Relaxed structures from a DFT study of W on Se's site beside a vacancy of Se in the same plane in free-standing monolayer 2H-WSe2

They can include metastable forms and reference structures, such as a clean host or a free molecule. Learned potentials proposed many of the starting structures, and made any amorphous part.

A slab (Se70W37), relaxed in HSE06:
107
Lattice="19.7233 0 0 -9.8616 17.0809 0 0 0 19" pbc="T T F"
Se 0.055 1.835 7.609
Se -1.673 4.825 7.637
Se 16.33 1.833 7.748
Se 3.389 1.839 7.852
Se 1.551 4.79 7.933
Se 14.782 4.783 7.903
Se -3.327 7.645 7.89
Se 0.007 7.603 7.931
Se 8.239 16.111 7.933
Se 6.61 1.901 8.006
Se 9.878 1.908 8.028
Se 13.154 1.919 7.989
Se 4.899 4.762 8.015
Se 11.492 4.756 8.019
Se 13.117 7.604 8.003
Se 1.654 10.413 8.04
Se 11.487 10.441 8.041
Se -4.951 10.458 7.999
Se -1.638 10.475 7.974
Se -6.581 13.287 8.01
Se -3.274 13.29 8.004
Se 0.022 13.287 8.022
Se 3.296 13.261 8.044
Se 6.58 13.266 8.041
Se 9.861 13.272 8.02
Se -8.219 16.127 7.966
Se -4.883 16.104 7.967
Se -1.612 16.132 8.013
Se 1.657 16.131 8.019
Se 4.92 16.102 7.98
Se 8.206 4.756 8.053
Se 3.276 7.549 8.059
Se 6.553 7.586 8.075
Se 9.839 7.594 8.059
Se 4.926 10.411 8.073
Se 8.204 10.427 8.069
W -1.572 2.868 9.18
W 1.603 2.746 9.409
W -0.021 0.172 9.544
W 14.896 2.891 9.546
W -3.168 5.722 9.451
W -0.274 5.696 9.517
W 3.316 0.001 9.583
W 16.483 0.023 9.554
W 4.911 2.839 9.623
W 13.176 5.698 9.639
W -4.93 8.538 9.633
W -1.656 8.535 9.582
W 9.883 0.007 9.684
W 13.183 0.017 9.651
W 8.228 2.845 9.693
W 11.535 2.861 9.677
W 3.202 5.615 9.663
W 6.539 5.675 9.715
W 9.866 5.692 9.71
W 1.601 8.486 9.681
W 4.9 8.511 9.735
W 8.204 8.532 9.734
W 11.502 8.542 9.699
W -6.577 11.397 9.682
W -3.289 11.386 9.654
W -0.003 11.378 9.673
W 3.28 11.368 9.717
W 6.569 11.384 9.726
W 9.856 11.396 9.71
W -4.925 14.237 9.659
W -1.63 14.234 9.674
W 1.658 14.237 9.691
W 4.944 14.242 9.685
W -8.227 14.255 9.657
W 8.239 14.264 9.663
W -3.276 17.073 9.656
Se 16.73 2.013 11.132
W -0.215 2.489 11.107
Se 3.191 1.89 11.2
Se 14.981 4.772 11.198
Se -3.233 7.509 11.232
Se -8.26 16.254 11.235
Se 6.545 1.892 11.314
Se 9.894 1.904 11.345
Se 13.276 1.95 11.27
Se 1.264 4.591 11.252
Se 4.853 4.689 11.335
Se 11.562 4.748 11.341
Se -0.127 7.49 11.28
Se 13.184 7.576 11.321
Se -4.918 10.42 11.318
Se -1.658 10.398 11.296
Se 1.609 10.391 11.348
Se -6.581 13.317 11.328
Se -3.286 13.28 11.322
Se 0.004 13.278 11.34
Se 9.869 13.33 11.344
Se -4.944 16.145 11.298
Se -1.636 16.135 11.333
Se 1.685 16.155 11.336
Se 5.002 16.195 11.285
Se 8.263 16.26 11.255
Se 8.21 4.732 11.364
Se 3.211 7.502 11.351
Se 6.549 7.564 11.391
Se 9.872 7.586 11.377
Se 4.914 10.424 11.388
Se 8.218 10.445 11.386
Se 11.516 10.447 11.359
Se 3.299 13.294 11.357
Se 6.598 13.326 11.35

A slab (Se70W37, charge -1, net moment 1 μB), relaxed in r2SCAN+rVV10:
107
Lattice="19.7951 0 0 -9.8975 17.143 0 0 0 19" pbc="T T F"
Se 0.052 1.841 7.605
Se -1.676 4.836 7.622
Se 16.404 1.863 7.773
Se 3.321 1.896 7.918
Se 1.654 4.662 7.914
Se 14.832 4.792 7.927
Se -0.003 7.72 7.857
Se -8.216 16.128 7.881
Se 8.276 16.176 7.914
Se 6.59 1.92 8.032
Se 9.887 1.918 8.045
Se 13.178 1.913 7.993
Se 4.912 4.77 8.048
Se 11.526 4.769 8.033
Se -3.31 7.621 7.953
Se 3.294 7.582 8.017
Se 13.176 7.627 8.012
Se -4.95 10.471 8.003
Se -1.648 10.519 7.972
Se 1.669 10.497 8.015
Se 11.535 10.464 8.036
Se -6.588 13.306 7.993
Se -3.281 13.336 8.002
Se 3.317 13.341 8.041
Se 6.599 13.324 8.027
Se 9.889 13.306 8.003
Se 0.021 13.354 8.02
Se -4.904 16.17 7.964
Se -1.629 16.202 8.023
Se 1.662 16.2 8.029
Se 4.97 16.192 7.999
Se 8.221 4.767 8.069
Se 6.578 7.605 8.075
Se 9.874 7.614 8.064
Se 4.948 10.461 8.061
Se 8.233 10.46 8.06
W -1.551 2.918 9.201
W 0.107 0.11 9.446
W -0.098 5.699 9.404
W 1.51 2.617 9.499
W -3.184 5.625 9.55
W 16.58 0.078 9.561
W 14.896 2.901 9.569
W 1.626 8.548 9.631
W -1.644 8.58 9.586
W -8.246 14.291 9.629
W 8.266 14.313 9.645
W -6.6 17.122 9.573
W 9.911 0.008 9.698
W 13.23 0.021 9.666
W 4.89 2.844 9.67
W 8.231 2.855 9.716
W 11.56 2.865 9.69
W 3.193 5.67 9.657
W 6.557 5.699 9.733
W 9.889 5.71 9.724
W 13.217 5.719 9.657
W 4.912 8.547 9.721
W 8.23 8.565 9.735
W 11.546 8.566 9.705
W 14.853 8.555 9.652
W -6.591 11.422 9.679
W -3.294 11.427 9.66
W -0.001 11.435 9.666
W 3.299 11.434 9.706
W 6.596 11.436 9.718
W 9.895 11.429 9.7
W -4.944 14.282 9.652
W -1.64 14.291 9.68
W 1.666 14.299 9.697
W 4.976 14.31 9.69
W -3.303 17.14 9.672
Se 16.757 2.113 11.141
W -1.272 4.303 11.153
Se 1.321 4.488 11.246
Se -3.232 7.517 11.243
Se -0.067 7.507 11.202
Se -8.284 16.281 11.234
Se 8.38 16.358 11.198
Se 3.152 1.844 11.262
Se 6.542 1.894 11.347
Se 13.291 1.944 11.298
Se 4.834 4.732 11.349
Se 14.97 4.764 11.26
Se 3.208 7.564 11.34
Se 13.231 7.604 11.339
Se -1.65 10.444 11.305
Se 1.625 10.441 11.328
Se -4.928 10.452 11.329
Se -3.303 13.331 11.328
Se 0.005 13.332 11.345
Se -6.606 13.354 11.318
Se 9.906 13.377 11.323
Se -4.985 16.195 11.297
Se -1.654 16.194 11.347
Se 5.058 16.279 11.291
Se 9.911 1.91 11.365
Se 8.226 4.751 11.388
Se 11.589 4.764 11.355
Se 6.561 7.606 11.395
Se 9.901 7.616 11.386
Se 4.933 10.471 11.376
Se 8.248 10.489 11.383
Se 11.558 10.483 11.359
Se 3.321 13.356 11.36
Se 6.633 13.386 11.353
Se 1.69 16.214 11.352

A slab (Se70W37, charge -1, net moment 3 μB), relaxed in r2SCAN+rVV10:
107
Lattice="19.7951 0 0 -9.8975 17.143 0 0 0 19" pbc="T T F"
Se 0.092 1.867 7.633
Se -1.66 4.784 7.665
Se 16.399 1.863 7.762
Se 1.703 4.73 7.819
Se -0.005 7.7 7.847
Se 3.343 1.898 7.893
Se 14.847 4.779 7.943
Se -3.304 7.601 7.941
Se -8.233 16.157 7.88
Se 8.245 16.163 7.865
Se 6.604 1.917 8.01
Se 9.892 1.915 8.03
Se 13.174 1.909 7.98
Se 4.94 4.776 8.013
Se 8.241 4.766 8.046
Se 11.541 4.766 8.023
Se 3.308 7.601 7.984
Se 6.595 7.611 8.042
Se 9.889 7.613 8.045
Se 13.188 7.617 8.005
Se -4.949 10.465 7.995
Se -1.653 10.507 7.96
Se 1.662 10.494 7.986
Se 4.95 10.467 8.028
Se 8.241 10.463 8.032
Se 11.543 10.464 8.019
Se -6.591 13.314 7.979
Se -3.291 13.336 7.992
Se 0.008 13.348 8.002
Se 3.304 13.336 8.012
Se 6.594 13.322 7.999
Se 9.893 13.313 7.979
Se -4.924 16.179 7.962
Se -1.641 16.2 8.01
Se 1.646 16.196 8.008
Se 4.941 16.182 7.971
W -1.562 2.819 9.238
W -0.022 0.093 9.426
W 1.575 2.794 9.443
W -0.021 5.662 9.384
W 16.549 0.057 9.539
W 3.279 0.006 9.566
W 13.214 0.012 9.648
W 4.909 2.853 9.641
W 14.896 2.871 9.572
W -3.177 5.623 9.562
W 3.213 5.684 9.62
W -4.933 8.546 9.643
W -1.652 8.567 9.576
W 1.635 8.551 9.604
W -3.295 11.425 9.649
W -0.003 11.427 9.646
W -8.253 14.298 9.61
W -4.952 14.287 9.643
W 8.258 14.321 9.619
W 6.589 0.002 9.659
W 9.902 0.003 9.683
W 8.237 2.856 9.698
W 11.561 2.86 9.68
W 6.576 5.709 9.703
W 9.9 5.709 9.707
W 13.225 5.711 9.656
W 4.927 8.555 9.688
W 8.24 8.568 9.709
W 11.554 8.566 9.691
W -6.592 11.426 9.665
W 3.295 11.429 9.676
W 6.598 11.435 9.688
W 9.895 11.433 9.676
W -1.649 14.289 9.666
W 1.656 14.293 9.674
W 4.963 14.302 9.661
W -1.236 4.312 11.143
Se 3.153 1.897 11.219
Se 16.736 2.064 11.155
Se -3.229 7.516 11.247
Se -0.051 7.49 11.172
Se -8.337 16.298 11.188
Se 8.317 16.337 11.207
Se 6.546 1.902 11.33
Se 13.28 1.926 11.292
Se 1.408 4.554 11.262
Se 4.856 4.745 11.315
Se 14.978 4.744 11.261
Se 11.592 4.76 11.346
Se 3.227 7.574 11.306
Se 13.236 7.604 11.331
Se -1.647 10.437 11.289
Se 1.627 10.437 11.305
Se -4.93 10.452 11.316
Se 4.936 10.474 11.346
Se 11.556 10.487 11.341
Se -3.309 13.331 11.317
Se 0 13.325 11.326
Se 3.314 13.347 11.334
Se -6.615 13.361 11.305
Se 6.628 13.382 11.32
Se 9.901 13.382 11.299
Se -5.002 16.208 11.284
Se -1.663 16.193 11.333
Se 1.678 16.203 11.334
Se 5.034 16.262 11.271
Se 9.909 1.906 11.35
Se 8.233 4.756 11.367
Se 6.571 7.613 11.366
Se 9.906 7.619 11.367
Se 8.249 10.493 11.356

A slab (Se70W37, charge -1, net moment 1 μB), relaxed in HSE06:
107
Lattice="19.7233 0 0 -9.8616 17.0809 0 0 0 19" pbc="T T F"
Se 0.056 1.833 7.616
Se -1.673 4.827 7.628
Se 16.344 1.857 7.773
Se 3.311 1.889 7.913
Se 1.652 4.642 7.908
Se 14.773 4.775 7.919
Se -3.3 7.595 7.947
Se -0.003 7.692 7.857
Se -8.186 16.066 7.878
Se 8.248 16.117 7.914
Se 6.566 1.913 8.027
Se 9.851 1.91 8.039
Se 13.128 1.904 7.986
Se 4.893 4.753 8.046
Se 11.483 4.753 8.028
Se 3.282 7.554 8.016
Se 13.126 7.6 8.007
Se -4.933 10.432 8
Se 11.493 10.426 8.032
Se -1.641 10.48 7.969
Se 1.663 10.458 8.012
Se -6.565 13.257 7.99
Se -3.269 13.286 7.998
Se 0.022 13.304 8.016
Se 3.307 13.293 8.037
Se 6.576 13.275 8.024
Se 9.853 13.257 8.001
Se -4.884 16.108 7.959
Se -1.622 16.142 8.018
Se 1.657 16.141 8.024
Se 4.955 16.135 7.997
Se 8.19 4.749 8.063
Se 6.555 7.577 8.071
Se 9.837 7.586 8.059
Se 4.931 10.423 8.058
Se 8.203 10.422 8.057
W -1.548 2.916 9.197
W 0.111 0.102 9.444
W -0.09 5.675 9.4
W 1.515 2.611 9.494
W -3.187 5.611 9.539
W 16.522 0.076 9.559
W 14.836 2.892 9.56
W 13.169 5.699 9.649
W -1.641 8.549 9.581
W 1.622 8.518 9.627
W 14.798 8.522 9.645
W -8.216 14.237 9.624
W -4.925 14.229 9.643
W 8.237 14.26 9.641
W -6.573 17.058 9.564
W 9.875 0.007 9.689
W 13.183 0.021 9.658
W 4.873 2.832 9.664
W 8.201 2.844 9.707
W 11.517 2.854 9.68
W 3.182 5.649 9.653
W 6.534 5.679 9.726
W 9.852 5.689 9.715
W 4.895 8.516 9.715
W 8.2 8.533 9.728
W 11.502 8.535 9.697
W -6.568 11.379 9.672
W -3.282 11.384 9.653
W -0.001 11.393 9.659
W 3.288 11.392 9.699
W 6.573 11.394 9.712
W 9.859 11.387 9.693
W -1.634 14.238 9.671
W 1.661 14.247 9.689
W 4.959 14.258 9.684
W -3.29 17.077 9.662
Se 16.69 2.111 11.127
W -1.264 4.282 11.157
Se 1.33 4.477 11.236
Se 14.912 4.746 11.248
Se -3.223 7.491 11.234
Se -0.067 7.48 11.193
Se -8.248 16.22 11.226
Se 8.352 16.295 11.192
Se 3.143 1.831 11.253
Se 6.519 1.886 11.336
Se 13.24 1.938 11.286
Se 4.82 4.714 11.339
Se 11.547 4.747 11.341
Se 3.198 7.538 11.331
Se 13.181 7.577 11.329
Se -4.911 10.413 11.318
Se -1.644 10.405 11.294
Se 1.62 10.404 11.318
Se 11.516 10.444 11.349
Se -6.581 13.304 11.307
Se -3.291 13.282 11.316
Se 0.005 13.283 11.334
Se 3.31 13.308 11.35
Se 6.61 13.336 11.344
Se 9.871 13.326 11.315
Se -4.965 16.135 11.285
Se -1.647 16.135 11.334
Se 1.684 16.155 11.339
Se 5.04 16.22 11.281
Se 9.875 1.902 11.352
Se 8.197 4.733 11.376
Se 6.538 7.578 11.384
Se 9.865 7.588 11.375
Se 4.915 10.433 11.366
Se 8.218 10.45 11.372

A slab (Se70W37, charge -1, net moment 3 μB), relaxed in HSE06:
107
Lattice="19.7233 0 0 -9.8616 17.0809 0 0 0 19" pbc="T T F"
Se 0.097 1.853 7.648
Se -1.657 4.777 7.664
Se 16.34 1.855 7.758
Se 1.701 4.72 7.805
Se -0.007 7.673 7.847
Se 3.331 1.89 7.89
Se 14.791 4.763 7.932
Se -3.295 7.575 7.936
Se -8.195 16.091 7.871
Se 8.207 16.097 7.855
Se 6.58 1.91 8.003
Se 9.855 1.908 8.022
Se 13.126 1.902 7.972
Se 8.21 4.749 8.038
Se 11.5 4.75 8.016
Se 4.921 4.76 8.007
Se 3.296 7.577 7.977
Se 6.571 7.584 8.033
Se 9.853 7.585 8.036
Se 13.139 7.59 7.998
Se -4.931 10.427 7.99
Se 4.931 10.43 8.02
Se 8.21 10.424 8.023
Se 11.5 10.425 8.012
Se -1.648 10.47 7.954
Se 1.654 10.458 7.978
Se -6.565 13.263 7.973
Se -3.28 13.288 7.986
Se 0.007 13.301 7.996
Se 3.291 13.289 8.004
Se 6.569 13.272 7.992
Se 9.856 13.262 7.972
Se -4.906 16.121 7.959
Se -1.635 16.141 8.004
Se 1.64 16.138 8.001
Se 4.924 16.125 7.966
W -1.558 2.825 9.229
W -0.025 0.062 9.415
W 1.576 2.809 9.437
W -0.015 5.639 9.377
W 16.494 0.055 9.531
W -3.175 5.608 9.548
W 3.266 0.003 9.56
W 13.165 0.013 9.637
W 4.893 2.842 9.632
W 14.839 2.865 9.56
W 3.2 5.667 9.611
W 13.178 5.692 9.645
W -4.917 8.514 9.635
W -1.65 8.538 9.568
W 1.631 8.523 9.595
W -3.284 11.384 9.64
W -0.003 11.387 9.637
W -8.222 14.242 9.6
W -4.934 14.234 9.634
W 4.944 14.249 9.65
W 8.225 14.267 9.61
W 6.565 0.003 9.65
W 9.866 0.004 9.672
W 8.207 2.847 9.686
W 11.52 2.851 9.668
W 6.552 5.69 9.691
W 9.864 5.689 9.695
W 4.91 8.524 9.676
W 8.209 8.537 9.696
W 11.51 8.535 9.68
W -6.569 11.383 9.655
W 3.282 11.389 9.665
W 6.574 11.392 9.676
W 9.858 11.389 9.665
W -1.644 14.238 9.657
W 1.65 14.242 9.663
Se 16.671 2.058 11.134
W -1.212 4.285 11.15
Se 3.142 1.893 11.205
Se 14.922 4.727 11.247
Se -3.219 7.49 11.236
Se -0.051 7.466 11.157
Se -8.305 16.228 11.177
Se 8.285 16.27 11.199
Se 6.523 1.897 11.317
Se 9.873 1.901 11.335
Se 13.231 1.921 11.277
Se 1.419 4.553 11.26
Se 4.84 4.73 11.3
Se 11.549 4.743 11.331
Se 3.218 7.551 11.292
Se 13.184 7.576 11.318
Se -4.913 10.414 11.303
Se -1.642 10.401 11.277
Se 1.622 10.401 11.292
Se 4.917 10.436 11.33
Se 11.512 10.448 11.327
Se 8.218 10.453 11.341
Se -6.592 13.31 11.292
Se -3.298 13.283 11.305
Se 0 13.278 11.312
Se 3.302 13.299 11.32
Se 6.602 13.33 11.306
Se 9.863 13.33 11.284
Se -4.983 16.149 11.272
Se -1.656 16.135 11.32
Se 1.672 16.146 11.319
Se 5.015 16.202 11.256
Se 8.204 4.739 11.352
Se 6.547 7.586 11.351
Se 9.868 7.591 11.351

A slab (Se70W37, charge -2), relaxed in r2SCAN+rVV10:
107
Lattice="19.7951 0 0 -9.8975 17.143 0 0 0 19" pbc="T T F"
Se 16.3 1.807 7.643
Se 0.075 1.863 7.628
Se -1.586 4.75 7.725
Se 0.023 7.785 7.774
Se 3.302 1.915 7.923
Se 13.133 1.893 7.948
Se 14.861 4.763 7.92
Se -8.237 16.144 7.893
Se 4.915 16.151 7.936
Se 8.275 16.177 7.895
Se 6.571 1.925 8.025
Se 9.865 1.916 8.02
Se 1.64 4.699 7.951
Se 4.914 4.774 8.037
Se 11.542 4.764 8.018
Se -3.26 7.571 7.963
Se 3.308 7.599 7.994
Se 9.899 7.605 8.049
Se 13.214 7.601 8.012
Se -4.94 10.45 7.991
Se -1.654 10.523 7.952
Se 1.671 10.521 7.978
Se 4.959 10.465 8.024
Se 8.252 10.456 8.037
Se 11.554 10.45 8.025
Se -6.591 13.302 7.984
Se -3.301 13.339 7.986
Se 3.296 13.335 7.991
Se 6.601 13.319 7.987
Se 9.9 13.307 7.984
Se -0.004 13.357 7.983
Se -4.934 16.181 7.962
Se -1.661 16.204 8
Se 1.62 16.19 7.982
Se 8.23 4.765 8.052
Se 6.597 7.604 8.052
W 18.099 2.645 9.193
W -0.008 5.904 9.447
W 0.087 0.137 9.465
W 16.482 0.058 9.507
W 1.532 2.629 9.537
W 14.873 2.82 9.529
W -3.157 5.551 9.547
W 3.282 0 9.582
W 3.219 5.701 9.648
W 13.245 5.681 9.647
W -4.899 8.535 9.641
W -1.584 8.591 9.572
W 1.632 8.588 9.604
W -3.298 11.43 9.644
W -0.003 11.449 9.635
W -8.246 14.286 9.622
W -4.956 14.284 9.643
W 4.952 14.289 9.643
W 8.259 14.306 9.613
W 3.294 17.135 9.616
W 6.577 0 9.661
W 9.886 0.002 9.668
W 4.88 2.85 9.67
W 11.543 2.849 9.665
W 8.223 2.855 9.7
W 6.571 5.702 9.714
W 9.902 5.701 9.708
W 4.929 8.56 9.691
W 8.249 8.561 9.713
W 11.57 8.55 9.694
W -6.579 11.411 9.668
W 3.303 11.445 9.666
W 6.603 11.437 9.683
W 9.907 11.427 9.68
W -1.656 14.293 9.655
W 1.646 14.295 9.655
W -1.086 4.21 10.903
Se 16.647 1.983 11.147
Se 14.992 4.682 11.244
Se -3.177 7.48 11.217
Se -8.306 16.281 11.234
Se 8.312 16.35 11.164
Se 3.153 1.852 11.296
Se 6.537 1.897 11.338
Se 9.899 1.898 11.342
Se 13.261 1.902 11.265
Se 1.416 4.565 11.252
Se 4.852 4.749 11.339
Se 11.6 4.744 11.337
Se -0.013 7.623 11.266
Se 3.228 7.607 11.318
Se 13.266 7.578 11.322
Se -4.913 10.436 11.317
Se -1.644 10.459 11.282
Se 1.636 10.477 11.299
Se 4.94 10.484 11.341
Se 11.568 10.472 11.342
Se -6.606 13.344 11.31
Se -3.309 13.333 11.311
Se -0.004 13.338 11.316
Se 3.307 13.356 11.321
Se 6.622 13.385 11.313
Se 9.896 13.376 11.304
Se -4.998 16.197 11.292
Se -1.668 16.192 11.326
Se 1.665 16.201 11.314
Se 5.006 16.243 11.25
Se 8.235 4.751 11.372
Se 6.575 7.614 11.369
Se 9.917 7.609 11.368
Se 8.253 10.49 11.354

A slab (Se70W37, charge -2, net moment 2 μB), relaxed in r2SCAN+rVV10:
107
Lattice="19.7951 0 0 -9.8975 17.143 0 0 0 19" pbc="T T F"
Se 0.052 1.871 7.615
Se -1.672 4.842 7.625
Se 16.382 1.852 7.746
Se 0.007 7.732 7.835
Se 3.325 1.896 7.922
Se 1.662 4.662 7.915
Se 14.826 4.788 7.925
Se -3.309 7.616 7.948
Se -8.22 16.144 7.888
Se 8.277 16.183 7.903
Se 6.59 1.917 8.031
Se 9.883 1.914 8.038
Se 13.161 1.904 7.972
Se 4.92 4.767 8.042
Se 11.525 4.766 8.027
Se 3.299 7.586 8.007
Se 13.18 7.624 8.01
Se -4.95 10.473 8
Se -1.649 10.515 7.966
Se 1.668 10.503 8.003
Se 11.539 10.467 8.035
Se -6.59 13.312 7.993
Se -3.285 13.335 8.001
Se 3.311 13.34 8.03
Se 6.598 13.328 8.016
Se 9.893 13.315 7.999
Se 0.014 13.352 8.012
Se -4.909 16.172 7.968
Se -1.636 16.199 8.02
Se 1.65 16.196 8.017
Se 4.953 16.186 7.981
Se 8.225 4.765 8.064
Se 6.585 7.607 8.068
Se 9.879 7.615 8.06
Se 4.95 10.465 8.051
Se 8.237 10.465 8.055
W -1.593 2.906 9.202
W 0.09 0.129 9.447
W -0.07 5.721 9.399
W 16.552 0.071 9.544
W 1.534 2.613 9.512
W -3.187 5.613 9.545
W 14.879 2.873 9.557
W 3.207 5.676 9.648
W -4.939 8.558 9.646
W -1.636 8.578 9.58
W 1.631 8.559 9.619
W -8.246 14.299 9.628
W 8.263 14.32 9.634
W -6.598 17.129 9.579
W 9.905 0.004 9.692
W 13.218 0.014 9.652
W 4.897 2.844 9.673
W 8.232 2.852 9.712
W 11.556 2.859 9.682
W 6.562 5.701 9.726
W 9.892 5.709 9.718
W 13.214 5.712 9.651
W 4.916 8.552 9.71
W 8.235 8.569 9.729
W 11.55 8.567 9.702
W -6.59 11.426 9.677
W -3.294 11.425 9.657
W -0.002 11.435 9.658
W 3.298 11.435 9.696
W 6.596 11.441 9.709
W 9.897 11.435 9.695
W -4.945 14.282 9.652
W -1.643 14.289 9.676
W 1.659 14.296 9.687
W 4.969 14.311 9.678
W -3.304 17.138 9.672
Se 16.745 2.108 11.123
W -1.232 4.332 11.114
Se 14.971 4.743 11.247
Se -3.228 7.507 11.232
Se -0.054 7.512 11.201
Se -8.297 16.292 11.232
Se 8.357 16.366 11.189
Se 3.166 1.846 11.279
Se 6.546 1.894 11.347
Se 13.281 1.932 11.291
Se 1.386 4.509 11.252
Se 4.843 4.737 11.344
Se 11.59 4.758 11.348
Se 3.215 7.573 11.328
Se 13.237 7.6 11.334
Se -1.647 10.438 11.298
Se 1.626 10.445 11.321
Se -4.927 10.451 11.326
Se -3.303 13.328 11.326
Se 0.004 13.328 11.339
Se -6.608 13.357 11.318
Se 3.319 13.356 11.35
Se 6.63 13.392 11.341
Se 9.902 13.386 11.317
Se -4.986 16.194 11.299
Se -1.655 16.191 11.344
Se 1.685 16.209 11.342
Se 5.044 16.278 11.281
Se 9.911 1.906 11.359
Se 8.229 4.752 11.382
Se 6.565 7.61 11.385
Se 9.904 7.617 11.38
Se 4.934 10.475 11.366
Se 8.248 10.495 11.375
Se 11.558 10.486 11.355

A slab (Se70W37, charge -2, net moment 4 μB), relaxed in r2SCAN+rVV10:
107
Lattice="19.7951 0 0 -9.8975 17.143 0 0 0 19" pbc="T T F"
Se 0.086 1.869 7.628
Se 16.346 1.839 7.718
Se -1.618 4.738 7.788
Se 0.007 7.751 7.809
Se 3.316 1.917 7.925
Se 1.692 4.744 7.856
Se -3.282 7.596 7.947
Se -8.223 16.147 7.872
Se 4.91 16.161 7.937
Se 8.251 16.173 7.874
Se 6.588 1.923 8.023
Se 9.879 1.917 8.033
Se 13.155 1.904 7.983
Se 4.941 4.777 8.023
Se 11.545 4.762 8.03
Se 14.854 4.765 7.954
Se 3.318 7.605 7.985
Se 6.606 7.608 8.041
Se 9.903 7.607 8.049
Se 13.207 7.604 8.02
Se -4.943 10.461 7.996
Se -1.656 10.518 7.959
Se 1.666 10.517 7.965
Se 4.958 10.469 8.012
Se 8.253 10.457 8.026
Se 11.555 10.456 8.021
Se -6.586 13.311 7.984
Se -3.298 13.343 7.991
Se 3.294 13.338 7.991
Se 6.599 13.32 7.979
Se 9.903 13.308 7.972
Se -0.003 13.358 7.989
Se -4.932 16.19 7.971
Se -1.654 16.206 8.01
Se 1.628 16.198 7.996
Se 8.243 4.766 8.056
W 18.154 2.628 9.253
W 0.044 0.101 9.431
W 0.057 5.813 9.428
W 16.477 0.047 9.519
W 1.533 2.796 9.478
W 14.893 2.837 9.573
W -3.195 5.625 9.582
W 3.232 5.69 9.636
W -4.91 8.548 9.649
W -1.619 8.583 9.577
W 1.642 8.589 9.592
W -3.298 11.434 9.649
W 0.003 11.444 9.635
W -8.25 14.298 9.612
W -4.952 14.294 9.646
W 4.955 14.294 9.638
W 8.26 14.31 9.601
W -6.634 17.141 9.578
W 3.305 17.133 9.635
W 6.582 0.005 9.667
W 9.891 0.003 9.681
W 4.901 2.863 9.66
W 8.231 2.855 9.706
W 11.548 2.857 9.684
W 6.578 5.711 9.709
W 9.908 5.706 9.714
W 13.23 5.691 9.666
W 4.94 8.565 9.679
W 8.251 8.566 9.706
W 11.566 8.561 9.695
W -6.584 11.421 9.668
W 3.3 11.439 9.657
W 6.603 11.437 9.672
W 9.904 11.43 9.671
W -1.654 14.294 9.663
W 1.648 14.296 9.659
W -1.254 4.344 11.001
Se 3.132 1.901 11.233
Se 16.671 1.965 11.19
Se -0.009 7.584 11.219
Se -8.329 16.284 11.215
Se 8.31 16.338 11.159
Se 6.538 1.904 11.341
Se 13.265 1.904 11.287
Se 1.415 4.611 11.254
Se 14.981 4.71 11.274
Se 4.864 4.754 11.333
Se -3.203 7.526 11.254
Se 3.239 7.601 11.297
Se 13.253 7.596 11.332
Se -4.921 10.452 11.321
Se -1.639 10.457 11.283
Se 1.64 10.466 11.294
Se 4.941 10.486 11.331
Se 8.252 10.495 11.346
Se 11.561 10.485 11.341
Se -3.31 13.337 11.318
Se 0 13.333 11.318
Se 3.312 13.349 11.315
Se -6.614 13.358 11.305
Se 6.627 13.383 11.301
Se 9.896 13.38 11.29
Se -5.008 16.212 11.291
Se -1.667 16.192 11.335
Se 1.669 16.198 11.325
Se 5.008 16.231 11.266
Se 9.901 1.9 11.355
Se 8.236 4.757 11.372
Se 11.592 4.751 11.356
Se 6.578 7.622 11.363
Se 9.914 7.619 11.369
